Relaxed surfaces of TlLiO2 (I41/amd)

Miller indices refer to the conventional cell with roughly a = 4.5 Å, c = 9.2 Å. A slab's termination, or an adsorbate's site, needn't be the most stable one. Unless it was free, the lattice is the bulk crystal's, which may come from another functional.

A (101) slab (6 Li, 12 O and 6 Tl atoms), relaxed in r2SCAN+rVV10:
24
Lattice="4.5542 0 0 -2.2771 5.074 0 0 0 25.592" pbc="T T F"
O 2.277 1.128 7.25
Li 0 1.216 7.478
Tl 2.277 2.987 8.151
O 0 2.954 8.426
O 2.277 4.955 8.918
Tl 0 5.054 9.183
O 2.277 1.959 10.27
Li 0 2.203 10.326
O 0 4.036 11.27
Li 2.277 3.964 11.386
O 0 0.975 12.307
Tl 2.277 0.982 12.264
Tl 0 3.017 13.328
O 2.277 3.024 13.285
Li 0 0.035 14.206
O 0 5.038 14.322
Li 2.277 1.796 15.266
O 0 2.04 15.322
Tl 0 4.019 16.409
O 2.277 4.118 16.674
O 2.277 1.045 17.166
Tl 0 1.012 17.44
Li 2.277 2.783 18.114
O 0 2.871 18.342

A (100) slab (10 Li, 20 O and 10 Tl atoms), relaxed in r2SCAN+rVV10:
40
Lattice="4.5542 0 0 0 9.0688 0 0 0 23.5083" pbc="T T F"
O 2.277 0.188 7.116
O 0 2.079 7.116
Tl 2.277 2.349 7.145
Tl 0 8.987 7.145
O 2.277 4.476 7.205
O 0 6.86 7.205
Li 0 4.76 7.321
Li 2.277 6.576 7.321
O 0 4.575 9.419
O 2.277 6.761 9.419
O 0 0.011 9.478
Li 2.277 0.117 9.476
Li 0 2.15 9.476
O 2.277 2.256 9.478
Tl 2.277 4.503 9.49
Tl 0 6.833 9.49
Tl 0 0.006 11.754
O 2.277 0.003 11.754
O 0 2.264 11.754
Tl 2.277 2.261 11.754
Li 0 4.525 11.754
O 2.277 4.523 11.754
O 0 6.813 11.754
Li 2.277 6.811 11.754
O 0 0.011 14.031
Li 2.277 0.117 14.033
Li 0 2.15 14.033
O 2.277 2.256 14.031
Tl 2.277 4.503 14.018
Tl 0 6.833 14.018
O 0 4.575 14.089
O 2.277 6.761 14.089
Li 0 4.76 16.187
Li 2.277 6.576 16.187
O 2.277 4.476 16.303
O 0 6.86 16.303
O 2.277 0.188 16.392
O 0 2.079 16.392
Tl 2.277 2.349 16.363
Tl 0 8.987 16.363

A (210) slab (22 Li, 44 O and 22 Tl atoms), relaxed in r2SCAN+rVV10 with the first 24 atoms held:
88
Lattice="9.0688 0 0 0 10.1834 0 0 0 24.5834" pbc="T T F"
O 0.024 4.073 11.273
Tl 2.267 4.073 11.273
O 4.51 4.073 11.273
Li 6.802 4.073 11.273
Li 0 9.165 11.273
O 2.291 9.165 11.273
Tl 4.534 9.165 11.273
O 6.777 9.165 11.273
Tl 0 2.037 12.292
O 2.243 2.037 12.292
Li 4.534 2.037 12.292
O 6.826 2.037 12.292
Li 2.267 7.128 12.292
O 4.559 7.128 12.292
Tl 6.802 7.128 12.292
O 9.045 7.128 12.292
O 0.024 0 13.31
Tl 2.267 0 13.31
O 4.51 0 13.31
Li 6.802 0 13.31
Li 0 5.092 13.31
O 2.291 5.092 13.31
Tl 4.534 5.092 13.31
O 6.777 5.092 13.31
Tl 2.376 1.913 7.128
O 0.365 1.973 7.068
Tl 4.425 7.005 7.128
O 6.436 7.064 7.068
O 4.386 1.728 7.265
O 2.415 6.819 7.265
Li 6.336 1.652 7.385
Li 0.465 6.744 7.385
O 6.924 0.034 8.17
Tl 9.046 0.031 8.199
Tl 6.825 5.123 8.199
O 8.946 5.126 8.17
O 2.161 0.049 8.429
O 4.641 5.141 8.429
Li 4.273 0.102 8.51
Li 2.529 5.194 8.51
Li 0.238 3.283 8.639
Li 6.564 8.374 8.639
O 6.701 2.936 8.886
O 0.101 8.028 8.886
O 2.299 3.287 9.071
O 4.502 8.378 9.071
Tl 4.505 3.046 9.211
Tl 2.296 8.138 9.211
Tl 6.837 1.011 10.244
Tl 9.033 6.103 10.244
O 9.054 0.84 10.344
Li 2.063 0.852 10.346
O 4.593 1.055 10.288
Li 4.739 5.944 10.346
O 6.817 5.931 10.344
O 2.209 6.146 10.288
Li 2.063 3.221 14.238
O 9.054 3.234 14.239
Li 4.739 8.313 14.238
O 6.817 8.325 14.239
O 4.593 3.019 14.296
Tl 6.837 3.062 14.34
O 2.209 8.11 14.296
Tl 9.033 8.154 14.34
Tl 4.505 1.027 15.372
Tl 2.296 6.119 15.372
O 2.299 0.787 15.512
O 4.502 5.878 15.512
O 6.701 1.137 15.698
O 0.101 6.229 15.698
Li 0.238 0.791 15.945
Li 6.564 5.882 15.945
Li 4.273 3.971 16.073
Li 2.529 9.063 16.073
O 2.161 4.024 16.154
O 4.641 9.116 16.154
O 6.924 4.039 16.414
Tl 9.046 4.042 16.384
Tl 6.825 9.134 16.384
O 8.946 9.131 16.414
Li 6.336 2.421 17.198
Li 0.465 7.513 17.198
O 4.386 2.346 17.319
O 2.415 7.438 17.319
O 0.365 2.101 17.515
Tl 2.376 2.16 17.456
O 6.436 7.192 17.515
Tl 4.425 7.252 17.456

A (211) slab (12 Li, 24 O and 12 Tl atoms), relaxed in r2SCAN+rVV10 with the first 20 atoms held:
48
Lattice="5.5615 0 0 -0.0323 8.5094 0 0 0 25.8263" pbc="T T F"
O 5.526 2.414 10.672
Li 2.748 6.681 10.678
Li 1.832 3.642 11.174
O 4.617 7.91 11.18
Tl 0.916 0.602 11.671
O 3.701 4.87 11.676
O 2.745 1.804 12.163
Tl 5.529 6.072 12.168
Li 4.613 3.033 12.665
O 1.796 7.274 12.659
O 0.92 4.261 13.167
Li 3.665 8.502 13.162
O 0.004 1.221 13.664
Tl 2.748 5.463 13.658
O 4.577 6.665 14.15
Tl 1.832 2.423 14.155
O 3.661 3.625 14.647
Li 0.884 7.893 14.652
Li 5.529 4.853 15.149
O 2.784 0.612 15.154
O 1.186 6.861 7.2
Li 4.315 2.376 7.577
Tl 2.868 7.878 7.636
O 0.233 3.458 7.872
O 4.509 0.531 8.042
Tl 1.743 4.885 8.132
O 3.489 6.01 8.757
Li 0.192 7.677 8.765
Li 1.127 2.084 8.986
O 2.949 2.993 8.964
O 1.814 0.191 9.584
Tl 4.619 4.326 9.662
Tl 3.722 1.201 10.185
O 0.942 5.338 10.249
Tl 4.588 1.824 15.641
O 1.774 6.197 15.577
O 0.934 2.834 16.242
Tl 3.658 7.209 16.164
Li 1.622 0.942 16.84
O 5.361 0.033 16.863
Li 2.525 3.857 17.061
O 4.789 5.525 17.069
Tl 0.973 6.65 17.695
O 3.801 2.495 17.784
O 2.483 8.077 17.954
Li 3.995 0.65 18.249
Tl 5.41 3.657 18.191
O 1.53 4.674 18.627

A (001) slab (6 Li, 12 O and 6 Tl atoms), relaxed in r2SCAN+rVV10:
24
Lattice="4.5542 0 0 0 4.5542 0 0 0 25.7845" pbc="T T F"
Tl 2.277 2.277 7.105
O 2.277 0 7.214
O 0 2.277 7.263
Li 0 0 7.411
Li 0 2.277 9.34
O 2.277 2.277 9.393
O 0 0 9.497
Tl 2.277 0 9.474
Tl 0 0 11.747
O 2.277 0 11.71
Li 2.277 2.277 11.738
O 0 2.277 11.8
O 0 0 13.985
Li 2.277 0 14.046
Tl 0 2.277 14.037
O 2.277 2.277 14.074
O 0 2.277 16.287
Tl 2.277 2.277 16.311
Li 0 0 16.445
O 2.277 0 16.392
Li 0 2.277 18.373
O 0 0 18.521
O 2.277 2.277 18.571
Tl 2.277 0 18.679

A (100) slab (16 Li, 32 O and 16 Tl atoms), relaxed in r2SCAN+rVV10 with the first 16 atoms held:
64
Lattice="4.5542 0 0 0 9.0688 0 0 0 30.3396" pbc="T T F"
Li 2.277 0 14.031
Li 0 2.267 14.031
O 2.277 2.291 14.031
Tl 2.277 4.534 14.031
O 0 4.559 14.031
Tl 0 6.802 14.031
O 2.277 6.777 14.031
O 0 9.045 14.031
Tl 0 0 16.308
O 2.277 0.024 16.308
O 0 2.243 16.308
Tl 2.277 2.267 16.308
Li 0 4.534 16.308
O 2.277 4.51 16.308
O 0 6.826 16.308
Li 2.277 6.802 16.308
O 2.277 0.189 7.127
O 0 2.078 7.127
Tl 2.277 2.351 7.152
O 2.277 4.477 7.209
O 0 6.859 7.209
Tl 0 8.985 7.152
Li 0 4.756 7.326
Li 2.277 6.58 7.326
O 0 4.57 9.416
O 2.277 6.766 9.416
O 0 0.013 9.48
Li 2.277 0.115 9.464
Li 0 2.152 9.464
O 2.277 2.254 9.48
Tl 2.277 4.505 9.494
Tl 0 6.831 9.494
Tl 0 0.005 11.754
O 2.277 0.012 11.775
O 0 2.255 11.775
Tl 2.277 2.262 11.754
Li 0 4.525 11.77
O 2.277 4.516 11.753
O 0 6.82 11.753
Li 2.277 6.811 11.77
Li 0 2.276 18.57
O 2.277 2.285 18.587
O 0 4.546 18.565
Tl 2.277 4.54 18.586
Tl 0 6.796 18.586
O 2.277 6.79 18.565
O 0 9.051 18.587
Li 2.277 9.06 18.57
Tl 2.277 2.296 20.845
Tl 0 9.04 20.845
O 2.277 0.036 20.923
O 0 2.231 20.923
O 2.277 4.547 20.86
Li 0 4.65 20.875
Li 2.277 6.686 20.875
O 0 6.789 20.86
Li 2.277 0.221 23.014
Li 0 2.046 23.014
O 2.277 2.324 23.131
O 0 9.012 23.131
Tl 2.277 4.451 23.188
O 0 4.724 23.213
O 2.277 6.612 23.213
Tl 0 6.885 23.188
